Relaxed structures from a DFT study of one H2 molecule in amorphous SiO2 with one OH group to six Si (modelled as Si36O75H6)

They can include metastable forms, forms that only their symmetry keeps from distorting, and reference structures, such as a clean host or a free molecule. Many lattices were held, and may come from another functional. Learned potentials proposed many of the starting structures, and made any amorphous part.

A cell of the film with one added H2 (8 H, 75 O and 36 Si atoms), relaxed in r2SCAN+rVV10:
119
Lattice="12.1212 -0.1404 -0.359 -0.1419 11.7578 -0.3131 -0.3611 -0.3112 11.8695" pbc="T T T"
O 7.956 0.92 -0.184
O 9.266 9.615 -0.202
O 0.414 0.04 0.016
Si 1.926 0.579 0.189
Si 7.606 4.344 0.201
O 10.504 1.41 0.278
O 8.797 3.332 0.594
O 7.932 5.876 0.569
Si 8.997 1.731 0.75
O 1.772 2.091 0.727
Si 2.217 3.634 0.753
O 6.274 3.787 0.907
O 2.527 11.343 0.926
O 3.448 7.658 1.17
O 3.715 3.622 1.333
Si 9.748 9.275 1.302
O 11.363 9.274 1.342
O 1.27 4.59 1.652
O 9.347 7.771 1.737
Si 5.093 4.181 1.916
Si 8.021 6.859 1.857
O 6.811 7.95 1.89
O 5.027 5.778 2.038
O 8.844 1.246 2.277
O 0.442 7.074 2.255
O 9.12 10.377 2.296
Si 3.958 6.899 2.499
Si 2.098 10.949 2.451
Si 0.22 8.613 2.706
O 1.626 9.413 2.651
Si 1.201 5.746 2.787
O 5.758 10.222 2.789
O 1.018 0.181 3.13
O 8.05 5.862 3.129
O 2.705 6.186 3.229
Si 6.124 8.693 3.151
Si 9.276 0.079 3.322
O 5.418 3.531 3.341
O 3.341 11.149 3.439
O 4.734 7.912 3.492
O 5.603 0.95 3.786
O 11.662 8.503 3.818
Si 4.911 11.202 3.765
O 10.774 0.337 3.879
H 7.983 6.146 4.049
O 0.343 2.545 4.067
O 0.399 5.173 4.06
Si 0.187 0.951 4.264
O 3.309 2.304 4.254
Si 4.931 2.344 4.292
H 7.458 0.648 4.438
O 7.142 8.675 4.401
O 8.247 0.097 4.569
H 2.852 1.871 4.989
Si 0.222 3.871 4.984
O 10.857 3.684 5.287
Si 11.159 8.692 5.331
O 5.041 10.803 5.325
O 9.568 9.038 5.403
H 2.588 8.549 5.605
O 0.853 0.592 5.704
Si 8.03 8.655 5.735
O 5.492 2.607 5.775
H 2.32 7.876 5.783
H 5.899 10.687 5.758
O 1.343 3.933 6.154
O 11.438 7.328 6.154
O 7.956 7.115 6.254
O -0.11 10.017 6.366
O 4.698 5.014 6.688
Si 0.385 11.498 6.728
Si 10.374 4.006 6.794
O 8.924 4.723 6.806
O 7.353 9.658 6.837
Si 4.855 3.433 7.001
H 5.325 5.62 7.107
O 3.376 2.8 7.31
O 11.493 5.016 7.423
O 11.462 0.309 7.527
Si 8.454 6.147 7.455
Si 1.935 3.507 7.593
Si 11.306 6.609 7.598
O 1.743 11.519 7.612
O 10.363 2.686 7.717
O 9.78 6.802 8.14
O 5.878 3.197 8.224
Si 11.551 1.741 8.277
O 0.887 2.508 8.315
O 7.2 5.982 8.449
Si 7.189 9.783 8.457
O 2.243 4.712 8.64
O 3.546 10.205 8.941
O 7.045 11.345 8.925
O 0.273 7.302 8.994
O 5.856 9.02 8.997
O 8.49 9.062 9.096
Si 2.102 10.897 9.055
H 7.229 5.349 9.189
O 0.925 9.829 9.346
Si 5.652 3.13 9.809
O 11.368 1.528 9.863
Si 4.683 9.639 9.941
O 9.854 11.05 9.898
Si 2.86 4.669 10.135
Si 0.346 8.514 10.065
O 4.265 3.859 10.183
O 10.95 8.638 10.181
Si 9.579 9.487 10.21
O 5.658 1.582 10.253
O 6.916 3.947 10.467
O 2.283 0.211 10.598
Si 6.492 0.238 10.577
O 3.112 6.166 10.657
O 5.327 10.857 10.811
Si 10.916 0.399 10.928
O 4.014 8.573 10.934
O 1.827 3.908 11.116
O 1.374 8.09 11.239
Si 2.891 7.544 11.461

A cell of the film with one added H2 (8 H, 75 O and 36 Si atoms), relaxed in r2SCAN+rVV10:
119
Lattice="12.1212 -0.1404 -0.359 -0.1419 11.7578 -0.3131 -0.3611 -0.3112 11.8695" pbc="T T T"
O 7.951 0.91 -0.168
O 9.261 9.608 -0.188
O 0.409 0.032 0.032
Si 1.921 0.574 0.206
Si 7.601 4.336 0.216
O 10.498 1.402 0.29
O 8.791 3.323 0.61
O 7.929 5.867 0.584
O 1.763 2.086 0.744
Si 8.993 1.722 0.765
Si 2.212 3.627 0.767
O 6.267 3.781 0.921
O 2.525 11.338 0.94
O 3.443 7.652 1.184
O 3.709 3.612 1.348
Si 9.744 9.268 1.316
O 11.359 9.269 1.355
O 1.268 4.588 1.666
O 9.345 7.763 1.75
Si 5.087 4.173 1.931
Si 8.02 6.851 1.871
O 6.808 7.941 1.903
O 5.019 5.77 2.055
O 8.841 1.238 2.292
O 0.434 7.068 2.269
O 9.116 10.369 2.311
Si 3.952 6.895 2.514
Si 2.098 10.942 2.465
Si 0.217 8.608 2.719
O 1.623 9.406 2.662
Si 1.195 5.741 2.802
O 5.757 10.215 2.801
O 1.017 0.174 3.144
O 8.05 5.855 3.144
O 2.697 6.186 3.248
Si 6.121 8.686 3.163
Si 9.274 0.07 3.337
O 5.414 3.524 3.355
O 4.731 7.907 3.505
O 3.34 11.14 3.454
O 5.602 0.944 3.799
O 11.662 8.501 3.833
Si 4.911 11.196 3.777
O 10.773 0.328 3.892
O 0.339 2.537 4.081
O 0.392 5.165 4.072
H 7.979 6.139 4.064
Si 0.185 0.944 4.278
O 3.305 2.294 4.269
Si 4.928 2.338 4.307
O 7.139 8.668 4.414
H 7.458 0.642 4.455
O 8.246 0.089 4.585
H 2.849 1.87 5.01
Si 0.218 3.864 4.998
O 10.853 3.675 5.302
Si 11.156 8.686 5.345
O 5.044 10.798 5.337
O 9.565 9.028 5.417
O 0.852 0.584 5.717
Si 8.026 8.647 5.749
O 5.489 2.602 5.789
H 5.903 10.679 5.769
H 2.939 8.926 5.97
O 1.34 3.927 6.166
O 11.442 7.322 6.165
H 2.585 8.31 6.199
O 7.949 7.108 6.269
O -0.117 10.011 6.383
O 4.702 5.009 6.708
Si 0.381 11.492 6.743
Si 10.372 4 6.808
O 8.921 4.717 6.82
O 7.35 9.651 6.85
Si 4.854 3.426 7.017
H 5.329 5.612 7.132
O 3.373 2.797 7.324
O 11.491 5.01 7.436
O 11.456 0.307 7.537
Si 8.452 6.141 7.469
Si 1.932 3.502 7.606
Si 11.306 6.604 7.609
O 1.736 11.516 7.629
O 10.359 2.682 7.735
O 9.779 6.799 8.149
O 5.876 3.185 8.24
Si 11.548 1.736 8.291
O 0.883 2.503 8.329
O 7.201 5.974 8.467
Si 7.183 9.775 8.47
O 2.238 4.707 8.653
O 7.041 11.337 8.94
O 0.271 7.3 9.004
O 5.847 9.014 9.006
O 3.541 10.204 8.957
O 8.482 9.053 9.111
Si 2.097 10.894 9.072
H 7.231 5.34 9.206
O 0.92 9.826 9.366
Si 5.648 3.121 9.824
O 11.365 1.519 9.877
O 9.851 11.041 9.91
Si 4.677 9.632 9.954
Si 2.856 4.661 10.148
Si 0.341 8.508 10.079
O 4.261 3.851 10.195
O 10.944 8.629 10.194
Si 9.573 9.478 10.223
O 5.654 1.572 10.27
O 6.912 3.938 10.482
O 2.278 0.21 10.614
Si 6.487 0.228 10.593
O 3.108 6.158 10.671
O 5.325 10.847 10.826
Si 10.912 0.39 10.941
O 4.006 8.566 10.944
O 1.823 3.9 11.129
O 1.368 8.08 11.253
Si 2.885 7.536 11.475

A cell of the film with one added H2 (8 H, 75 O and 36 Si atoms), relaxed in r2SCAN+rVV10:
119
Lattice="12.1212 -0.1404 -0.359 -0.1419 11.7578 -0.3131 -0.3611 -0.3112 11.8695" pbc="T T T"
H 11.122 6.107 -0.31
O 0.246 11.75 -0.324
O 7.933 0.87 -0.203
O 9.245 9.569 -0.229
Si 1.899 0.532 0.17
Si 7.582 4.292 0.18
O 10.48 1.361 0.258
O 7.907 5.825 0.546
O 8.773 3.282 0.576
Si 8.974 1.681 0.731
O 1.743 2.041 0.715
Si 2.194 3.582 0.734
O 6.25 3.736 0.888
O 2.499 11.29 0.901
O 3.425 7.617 1.148
O 3.693 3.565 1.314
Si 9.727 9.226 1.273
O 11.343 9.223 1.313
O 1.254 4.546 1.633
O 9.328 7.72 1.703
Si 8.001 6.81 1.831
Si 5.069 4.132 1.895
O 6.792 7.902 1.867
O 4.998 5.73 2.01
O 0.413 7.024 2.238
O 8.822 1.195 2.258
O 9.101 10.325 2.272
Si 2.079 10.899 2.429
Si 3.936 6.856 2.475
O 1.604 9.363 2.632
Si 0.197 8.566 2.684
Si 1.181 5.699 2.769
O 5.742 10.176 2.763
O 0.999 0.131 3.11
O 8.033 5.817 3.106
Si 6.105 8.647 3.127
O 2.681 6.15 3.211
Si 9.256 0.026 3.299
O 5.394 3.492 3.324
O 3.325 11.102 3.411
O 4.716 7.866 3.468
Si 4.895 11.159 3.736
O 5.584 0.909 3.753
O 11.639 8.462 3.797
O 10.754 0.284 3.857
O 0.32 2.494 4.045
O 0.38 5.122 4.039
H 7.964 6.103 4.025
Si 0.166 0.901 4.243
O 3.287 2.256 4.232
Si 4.91 2.299 4.269
H 7.448 0.609 4.424
O 7.125 8.63 4.376
O 8.226 0.041 4.546
H 2.832 1.825 4.97
Si 0.199 3.821 4.962
O 10.832 3.636 5.262
Si 11.135 8.648 5.31
O 5.029 10.77 5.297
O 9.546 9.001 5.383
O 0.829 0.542 5.684
Si 8.008 8.613 5.713
H 5.888 10.654 5.729
O 5.47 2.555 5.754
O 1.318 3.881 6.133
O 11.407 7.279 6.127
O 7.936 7.073 6.232
O -0.123 9.963 6.349
O 4.687 4.961 6.678
Si 0.363 11.45 6.709
Si 10.351 3.959 6.769
O 8.901 4.677 6.781
O 7.327 9.615 6.813
Si 4.835 3.377 6.983
H 5.317 5.56 7.104
O 3.353 2.75 7.289
O 11.469 4.968 7.399
Si 8.431 6.101 7.431
O 11.435 0.259 7.505
Si 1.912 3.455 7.572
Si 11.283 6.562 7.573
O 1.717 11.478 7.596
O 10.339 2.639 7.693
O 9.757 6.752 8.12
O 5.857 3.132 8.206
Si 11.525 1.693 8.253
O 0.862 2.457 8.292
O 7.175 5.932 8.423
Si 7.162 9.737 8.433
O 2.217 4.66 8.62
O 3.531 10.174 8.918
O 7.018 11.298 8.905
O 0.252 7.261 8.962
O 5.83 8.972 8.972
Si 2.083 10.857 9.037
O 8.465 9.016 9.068
H 7.205 5.301 9.164
O 0.915 9.781 9.332
O 11.339 1.483 9.84
Si 5.628 3.076 9.79
Si 4.659 9.591 9.918
O 9.826 11.007 9.872
Si 0.323 8.466 10.04
Si 2.836 4.617 10.114
O 10.927 8.599 10.148
O 5.629 1.529 10.243
O 4.244 3.811 10.16
Si 9.554 9.443 10.181
O 6.893 3.894 10.446
O 2.26 0.172 10.58
Si 6.467 0.186 10.561
O 3.085 6.113 10.639
O 5.309 10.802 10.796
Si 10.889 0.353 10.904
H 10.573 5.507 10.898
O 3.979 8.525 10.901
O 1.806 3.851 11.095
O 1.341 8.032 11.219
Si 2.861 7.494 11.438

A cell of the film with one added H2 (8 H, 75 O and 36 Si atoms), relaxed in r2SCAN+rVV10:
119
Lattice="12.1212 -0.1404 -0.359 -0.1419 11.7578 -0.3131 -0.3611 -0.3112 11.8695" pbc="T T T"
O 9.284 9.663 -0.188
O 7.941 0.878 -0.112
O 0.416 0.058 0.018
Si 1.93 0.59 0.198
O 10.498 1.425 0.246
Si 7.607 4.365 0.215
O 8.789 3.33 0.572
O 7.956 5.887 0.597
O 1.784 2.099 0.747
Si 9.003 1.733 0.757
Si 2.224 3.643 0.755
O 6.283 3.806 0.931
O 2.528 11.343 0.926
O 3.45 7.677 1.186
O 3.723 3.643 1.333
Si 9.765 9.309 1.313
O 11.381 9.302 1.35
O 1.286 4.613 1.648
O 9.362 7.803 1.737
Si 5.096 4.202 1.93
Si 8.045 6.881 1.876
O 6.827 7.964 1.911
O 5.035 5.8 2.05
O 8.902 1.284 2.3
O 0.454 7.094 2.25
O 9.141 10.408 2.314
Si 3.968 6.922 2.513
Si 2.112 10.961 2.457
Si 0.23 8.629 2.712
O 1.638 9.427 2.675
Si 1.215 5.767 2.784
O 5.777 10.242 2.797
O 1.033 0.197 3.132
O 8.088 5.896 3.156
O 2.713 6.21 3.242
Si 6.137 8.713 3.166
Si 9.307 0.107 3.344
O 5.414 3.557 3.356
O 3.36 11.171 3.434
O 4.746 7.935 3.505
O 5.622 0.975 3.786
O 11.662 8.506 3.821
Si 4.928 11.226 3.766
O 10.804 0.346 3.915
O 0.36 2.561 4.069
O 0.412 5.191 4.053
H 8.014 6.185 4.074
Si 0.215 0.968 4.274
O 3.325 2.31 4.284
Si 4.947 2.363 4.307
H 7.479 0.679 4.444
O 7.153 8.703 4.419
O 8.269 0.132 4.584
H 2.877 1.873 5.021
Si 0.238 3.892 4.978
O 10.867 3.721 5.267
Si 11.168 8.714 5.334
O 5.057 10.838 5.329
O 9.581 9.077 5.416
O 0.899 0.611 5.707
O 5.525 2.627 5.783
Si 8.045 8.678 5.75
H 5.915 10.725 5.762
O 1.353 3.953 6.152
O 11.437 7.354 6.164
O 7.986 7.131 6.252
O -0.073 10.029 6.35
O 4.772 5.033 6.741
Si 0.418 11.509 6.724
Si 10.399 4.028 6.78
O 8.941 4.73 6.811
O 7.365 9.668 6.862
Si 4.893 3.443 7.019
H 5.414 5.612 7.179
O 3.402 2.83 7.3
O 11.512 5.038 7.417
O 11.488 0.318 7.514
Si 8.469 6.156 7.454
Si 1.959 3.527 7.586
Si 11.316 6.628 7.604
O 10.416 2.698 7.684
O 1.906 -0.232 7.934
O 5.898 3.162 8.248
O 9.789 6.807 8.154
Si 11.59 1.751 8.262
O 0.929 2.509 8.309
O 7.201 5.99 8.431
Si 7.19 9.782 8.482
O 2.252 4.729 8.64
O 0.281 7.321 9
O 5.855 9.018 9.011
O 3.545 10.201 8.956
O 7.042 11.34 8.965
O 8.49 9.06 9.122
Si 2.108 10.907 9.069
H 8.471 1.697 9.167
H 7.223 5.374 9.186
O 0.922 9.848 9.364
H 8.583 2.283 9.612
O 11.402 1.536 9.848
Si 5.658 3.132 9.832
O 9.874 11.058 9.87
Si 4.681 9.636 9.955
Si 2.86 4.669 10.139
Si 0.35 8.527 10.077
O 4.261 3.853 10.18
O 10.954 8.644 10.197
Si 9.59 9.503 10.217
O 5.68 1.594 10.312
O 6.893 3.997 10.486
O 2.291 0.226 10.608
Si 6.491 0.233 10.623
O 3.109 6.159 10.683
O 5.313 10.855 10.832
Si 10.925 0.413 10.908
O 4.019 8.563 10.941
O 1.825 3.898 11.11
O 1.378 8.096 11.248
Si 2.891 7.544 11.475

A cell of the film with one added H2 (8 H, 75 O and 36 Si atoms), relaxed in r2SCAN+rVV10:
119
Lattice="11.6697 0.0801 -0.1627 0.0801 11.7104 -0.3259 -0.1618 -0.3244 12.2447" pbc="T T T"
O 9.534 11.682 -0.369
O 7.976 6.921 -0.183
O 1.988 2.808 -0.072
Si 1.95 4.401 0.164
O 1.61 8.524 0.166
Si 1.675 1.266 0.266
O 0.102 1.042 0.371
Si 5.329 2.57 0.478
O 9.564 2.532 0.57
O 4.826 1.038 0.739
O 6.923 2.647 0.683
Si 10.283 1.082 0.805
Si 8.262 7.067 1.394
O 4.591 3.522 1.542
O 2.372 0.806 1.657
O 2.206 4.717 1.726
O 9.67 6.307 1.728
Si 1.283 8.587 1.757
O 4.26 10.614 1.845
Si 3.927 0.474 1.986
O 8.451 8.581 1.987
O 0.327 9.869 2.01
O 0.531 7.19 2.131
O 6.994 6.391 2.171
O 10.321 0.778 2.387
Si 3.64 4.477 2.438
O 4.388 5.877 2.6
O 5.255 8.335 2.638
O 2.636 8.707 2.646
Si 10.891 6.729 2.731
H 0.399 10.412 2.807
Si 4.075 9.4 2.901
Si 5.644 6.801 2.968
O 4.32 1.231 3.337
Si 9.007 8.811 3.509
O 11.259 5.432 3.603
O 10.356 7.929 3.691
O 3.362 3.712 3.824
Si 10.716 1.276 3.867
O 11.063 2.853 3.851
O 9.278 10.34 3.9
Si 3.836 2.297 4.437
O 4.198 9.949 4.428
O 0.387 0.372 4.501
Si 10.73 4.26 4.559
O 5.889 6.615 4.562
O 7.923 8.25 4.551
O 7.051 -0.035 4.936
O 9.521 1.039 4.932
O 9.134 4.373 4.902
Si 8.684 11.442 4.942
O 2.599 1.691 5.261
O 5.146 2.536 5.324
Si 6.999 7.349 5.485
H 6.348 0.079 5.589
Si 1.458 0.648 5.702
O 2.224 10.952 5.806
Si 3.759 10.416 5.912
O 11.506 4.378 5.982
Si 8.332 4.701 6.282
O 7.838 6.229 6.272
O 7.11 3.701 6.547
O 6.327 8.334 6.545
O 8.889 11.005 6.497
Si 5.562 3.29 6.675
O 4.612 -0.047 6.763
O 4.598 4.584 6.83
O 0.687 1.338 6.926
O 3.941 9.223 6.992
O 9.371 4.582 7.527
Si 10.992 4.583 7.502
Si 5.173 8.384 7.662
O 11.118 10.321 7.716
Si 9.804 11.267 7.803
O 5.371 2.227 7.882
O 2.4 5.757 7.861
O 1.078 8.133 7.873
Si 3.988 5.478 8.028
O 10.157 1.124 8.129
O 11.506 5.956 8.139
O 4.69 6.915 8.078
Si 4.777 0.763 8.19
Si -0.04 1.693 8.314
H 9.015 7.963 8.31
O 11.53 3.362 8.408
Si 1.236 6.654 8.531
Si 0.647 9.488 8.658
O 1.937 10.46 8.728
O 3.354 0.878 8.957
H 9.319 7.968 8.992
O 5.826 9.06 8.961
O 5.799 -0.041 9.132
H 8.189 5.76 9.086
O 9.051 10.984 9.192
O 4.261 4.591 9.338
O 0.81 1.119 9.545
O 7.338 5.78 9.544
Si 2.119 0.183 9.731
Si 5.816 10.405 9.839
O 1.47 6.86 10.124
O 0.206 9.13 10.183
O 4.446 10.327 10.673
O 7.98 1.396 10.782
O 7.093 10.598 10.811
Si 8.327 -0.202 10.901
Si 4.423 4.336 10.904
Si 7.24 5.411 11.111
Si 0.571 7.83 11.099
O 4.766 2.764 11.229
H -0.066 4.267 11.194
O 2.22 0.078 11.34
O 10.822 7.244 11.344
O 8.07 4.031 11.404
H 4.301 11.001 11.351
O 5.664 5.213 11.468
O 3.024 4.735 11.599
H 10.896 6.405 11.828
Si 8.056 2.521 11.964
O 0.336 4.662 11.98

A cell of the film with one added H2 (8 H, 75 O and 36 Si atoms), relaxed in r2SCAN+rVV10:
119
Lattice="11.6697 0.0801 -0.1627 0.0801 11.7104 -0.3259 -0.1618 -0.3244 12.2447" pbc="T T T"
O 9.55 11.672 -0.377
O 7.978 6.914 -0.186
O 1.999 2.815 -0.086
Si 1.957 4.407 0.158
O 1.616 8.513 0.174
Si 1.676 1.277 0.262
O 0.102 1.058 0.364
Si 5.323 2.572 0.471
O 9.555 2.522 0.579
O 4.809 1.043 0.727
O 6.916 2.646 0.676
Si 10.286 1.077 0.803
Si 8.26 7.066 1.39
O 4.59 3.527 1.536
H 7.383 11.227 1.459
O 2.364 0.822 1.66
O 2.204 4.716 1.723
O 9.664 6.304 1.732
Si 1.279 8.585 1.763
O 4.239 10.618 1.841
Si 3.919 0.48 1.981
O 8.452 8.582 1.976
O 0.323 9.868 2.007
O 0.523 7.192 2.141
O 6.989 6.398 2.169
H 7.155 0.008 2.326
O 10.336 0.771 2.385
Si 3.638 4.48 2.433
O 4.383 5.882 2.594
O 5.248 8.342 2.631
Si 10.881 6.729 2.737
O 2.628 8.707 2.659
H 0.401 10.419 2.798
Si 4.067 9.404 2.9
Si 5.637 6.808 2.963
O 4.329 1.236 3.328
Si 8.996 8.818 3.502
O 11.252 5.432 3.609
O 10.338 7.927 3.696
O 11.075 2.85 3.85
O 3.364 3.714 3.819
Si 10.725 1.273 3.864
O 9.271 10.346 3.894
Si 3.841 2.298 4.43
O 4.198 9.956 4.426
O 0.393 0.367 4.503
O 7.897 8.272 4.536
Si 10.73 4.254 4.559
O 5.877 6.623 4.558
O 9.527 1.04 4.928
O 9.133 4.35 4.901
Si 8.689 11.446 4.945
O 7.055 -0.002 4.968
O 2.606 1.688 5.254
O 5.149 2.539 5.319
Si 6.993 7.356 5.476
H 6.353 0.047 5.63
Si 1.462 0.651 5.702
O 2.228 10.958 5.816
Si 3.762 10.416 5.913
O 11.5 4.378 5.985
O 7.852 6.234 6.238
Si 8.329 4.703 6.271
O 8.905 10.999 6.495
O 7.103 3.714 6.551
O 6.326 8.327 6.551
Si 5.557 3.292 6.672
O 4.622 -0.051 6.766
O 4.589 4.583 6.824
O 0.69 1.35 6.921
O 3.94 9.219 6.99
O 9.361 4.59 7.527
Si 10.985 4.586 7.504
Si 5.17 8.381 7.664
O 11.124 10.31 7.724
Si 9.813 11.259 7.804
O 5.373 2.228 7.879
O 2.389 5.751 7.86
O 1.086 8.131 7.881
Si 3.979 5.475 8.024
O 10.165 1.116 8.135
O 11.496 5.961 8.141
O 4.681 6.913 8.081
Si 4.786 0.762 8.192
Si -0.036 1.695 8.314
O 11.518 3.364 8.411
Si 1.231 6.651 8.535
Si 0.656 9.486 8.668
O 1.943 10.461 8.732
O 3.364 0.874 8.96
O 5.818 9.059 8.964
O 5.811 -0.041 9.132
H 8.22 5.583 9.061
O 9.051 10.969 9.187
O 4.253 4.585 9.33
O 0.822 1.125 9.54
O 7.397 5.776 9.533
Si 2.127 0.185 9.734
Si 5.82 10.405 9.84
O 1.466 6.851 10.129
O 0.217 9.128 10.193
O 4.451 10.34 10.678
O 7.986 1.386 10.782
O 7.099 10.589 10.813
Si 8.334 -0.212 10.899
Si 4.429 4.341 10.896
Si 7.258 5.406 11.097
Si 0.572 7.825 11.107
O 4.767 2.769 11.223
H -0.045 4.291 11.169
O 2.218 0.079 11.343
O 8.076 4.02 11.396
O 5.677 5.221 11.441
O 10.822 7.245 11.357
H 4.317 11.016 11.356
O 3.037 4.746 11.603
H 10.894 6.407 11.84
Si 8.053 2.511 11.963
O 0.344 4.666 11.97

A cell of the film with one added H2 (8 H, 75 O and 36 Si atoms), relaxed in r2SCAN+rVV10:
119
Lattice="11.6697 0.0801 -0.1627 0.0801 11.7104 -0.3259 -0.1618 -0.3244 12.2447" pbc="T T T"
O 9.54 11.678 -0.372
O 7.991 6.915 -0.189
O 1.994 2.805 -0.08
Si 1.961 4.398 0.153
O 1.598 8.541 0.177
Si 1.683 1.264 0.263
O 0.11 1.034 0.374
Si 5.344 2.567 0.473
O 9.577 2.531 0.555
O 4.839 1.037 0.736
O 6.938 2.645 0.675
Si 10.289 1.08 0.801
Si 8.272 7.067 1.388
O 4.606 3.522 1.536
O 2.384 0.806 1.653
O 2.218 4.714 1.715
O 9.677 6.307 1.731
Si 1.279 8.597 1.77
O 4.276 10.615 1.846
Si 3.939 0.474 1.983
O 8.458 8.581 1.981
O 0.318 9.871 2.036
O 0.535 7.196 2.147
O 7 6.394 2.161
O 10.318 0.789 2.386
Si 3.651 4.477 2.427
O 4.395 5.879 2.589
O 5.26 8.335 2.648
O 2.64 8.72 2.643
Si 10.892 6.731 2.74
H 0.401 10.419 2.829
Si 4.081 9.403 2.903
Si 5.652 6.799 2.962
O 4.329 1.236 3.332
Si 9.004 8.815 3.507
O 11.258 5.433 3.613
O 10.347 7.926 3.701
O 3.373 3.718 3.816
Si 10.713 1.281 3.868
O 11.064 2.857 3.865
O 9.278 10.344 3.892
Si 3.84 2.301 4.43
O 4.2 9.955 4.429
O 0.384 0.374 4.5
O 7.906 8.267 4.543
Si 10.727 4.264 4.57
O 5.903 6.594 4.553
O 7.049 -0.035 4.935
O 9.517 1.04 4.933
O 9.129 4.37 4.909
Si 8.682 11.441 4.939
H 2.96 6.668 4.975
O 2.596 1.698 5.248
O 5.146 2.538 5.324
H 2.55 7.165 5.351
Si 6.996 7.352 5.478
H 6.345 0.077 5.587
Si 1.456 0.657 5.696
O 2.224 10.963 5.804
Si 3.758 10.426 5.91
O 11.495 4.39 5.996
Si 8.324 4.712 6.283
O 7.853 6.246 6.267
O 6.3 8.328 6.531
O 8.891 10.999 6.492
O 7.093 3.726 6.551
Si 5.549 3.298 6.675
O 4.614 -0.037 6.755
O 4.573 4.584 6.823
O 0.688 1.353 6.92
O 3.931 9.24 6.999
O 9.354 4.584 7.538
Si 10.978 4.585 7.516
Si 5.157 8.384 7.657
O 11.115 10.296 7.71
Si 9.808 11.252 7.798
O 5.369 2.232 7.882
O 2.377 5.724 7.905
O 1.085 8.117 7.889
Si 3.973 5.473 8.032
O 10.164 1.108 8.127
O 4.657 6.92 8.071
Si 4.782 0.764 8.186
O 11.484 5.956 8.165
Si -0.039 1.691 8.312
O 11.513 3.358 8.415
Si 1.222 6.642 8.559
Si 0.647 9.478 8.664
O 1.932 10.455 8.727
O 3.359 0.869 8.955
O 5.822 9.055 8.954
O 5.807 -0.044 9.121
H 8.207 5.61 9.059
O 9.056 10.966 9.188
O 4.287 4.586 9.332
O 0.817 1.119 9.539
O 7.383 5.787 9.534
Si 2.122 0.178 9.728
Si 5.82 10.402 9.829
O 1.453 6.856 10.15
O 0.198 9.129 10.188
O 4.451 10.333 10.666
O 7.989 1.387 10.772
O 7.096 10.592 10.804
Si 8.333 -0.212 10.896
Si 4.442 4.334 10.899
Si 7.26 5.41 11.098
Si 0.555 7.836 11.116
O 4.782 2.762 11.225
H -0.057 4.276 11.185
O 2.222 0.073 11.337
H 4.318 11.004 11.35
O 8.083 4.023 11.383
O 10.809 7.252 11.37
O 5.683 5.215 11.457
O 3.039 4.73 11.59
H 10.885 6.411 11.849
Si 8.067 2.515 11.95
O 0.349 4.664 11.972

A cell of the film with one added H2 (8 H, 75 O and 36 Si atoms), relaxed in r2SCAN+rVV10:
119
Lattice="11.6697 0.0801 -0.1627 0.0801 11.7104 -0.3259 -0.1618 -0.3244 12.2447" pbc="T T T"
O 9.536 11.677 -0.372
O 7.988 6.902 -0.176
O 1.992 2.804 -0.079
Si 1.959 4.397 0.164
O 1.622 8.529 0.165
Si 1.677 1.264 0.266
O 0.104 1.04 0.379
O 9.565 2.532 0.547
Si 5.331 2.57 0.461
O 6.927 2.646 0.63
O 4.831 1.041 0.738
Si 10.28 1.083 0.801
Si 8.271 7.056 1.4
O 4.612 3.527 1.535
O 2.378 0.807 1.655
O 2.22 4.705 1.726
O 9.678 6.298 1.744
Si 1.292 8.59 1.756
O 4.27 10.617 1.844
Si 3.934 0.477 1.986
O 8.454 8.572 1.988
O 0.335 9.871 2.007
O 0.543 7.19 2.127
O 7 6.385 2.177
O 10.305 0.793 2.387
Si 3.657 4.477 2.433
O 4.394 5.883 2.593
O 5.264 8.339 2.643
O 2.644 8.71 2.646
Si 10.905 6.733 2.735
H 0.403 10.412 2.807
Si 4.082 9.404 2.902
Si 5.65 6.803 2.97
H 7.42 2.831 3.134
O 4.321 1.231 3.339
Si 9.012 8.807 3.509
O 11.277 5.444 3.619
H 7.222 2.376 3.691
O 10.373 7.944 3.683
O 3.388 3.718 3.824
Si 10.7 1.288 3.868
O 11.034 2.867 3.86
O 9.262 10.34 3.896
Si 3.837 2.297 4.439
O 4.2 9.958 4.428
O 0.377 0.388 4.496
Si 10.726 4.278 4.571
O 5.888 6.616 4.564
O 7.943 8.226 4.555
O 9.514 1.034 4.94
O 9.134 4.424 4.915
Si 8.677 11.437 4.946
O 7.043 -0.022 4.952
O 2.585 1.706 5.253
O 5.138 2.516 5.343
Si 6.993 7.355 5.491
H 6.34 0.055 5.611
Si 1.448 0.66 5.696
O 2.22 10.965 5.796
Si 3.753 10.425 5.909
O 11.499 4.377 5.997
Si 8.32 4.716 6.294
O 7.803 6.235 6.31
O 7.112 3.694 6.544
O 6.313 8.366 6.523
O 8.886 10.988 6.497
Si 5.562 3.285 6.681
O 4.607 -0.041 6.768
O 4.6 4.581 6.826
O 0.678 1.342 6.926
O 3.927 9.232 6.991
O 9.359 4.594 7.542
Si 10.982 4.582 7.516
Si 5.167 8.395 7.65
O 11.116 10.3 7.711
Si 9.802 11.246 7.801
O 5.374 2.23 7.897
O 2.399 5.753 7.857
O 1.084 8.126 7.878
Si 3.99 5.482 8.018
O 10.15 1.104 8.132
O 4.693 6.92 8.053
Si 4.772 0.767 8.197
O 11.506 5.951 8.156
Si -0.052 1.685 8.316
O 11.506 3.352 8.418
Si 1.239 6.648 8.536
Si 0.65 9.481 8.66
O 1.934 10.46 8.723
O 3.345 0.883 8.957
O 5.82 9.062 8.954
O 5.788 -0.039 9.142
H 8.202 5.667 9.063
O 9.052 10.946 9.189
O 4.265 4.605 9.333
O 0.8 1.113 9.546
O 7.371 5.811 9.538
Si 2.113 0.183 9.73
Si 5.811 10.401 9.842
O 1.482 6.858 10.128
O 0.21 9.125 10.184
O 8.002 1.382 10.749
O 4.443 10.312 10.679
O 7.09 10.595 10.812
Si 8.332 -0.219 10.893
Si 4.427 4.34 10.897
Si 7.256 5.41 11.096
Si 0.579 7.827 11.101
O 4.751 2.763 11.216
H -0.079 4.237 11.222
O 2.216 0.072 11.339
O 8.086 4.022 11.355
O 10.837 7.233 11.355
H 4.292 10.984 11.356
O 5.68 5.205 11.454
O 3.031 4.739 11.599
H 10.925 6.389 11.827
Si 8.066 2.514 11.922
O 0.342 4.655 11.986
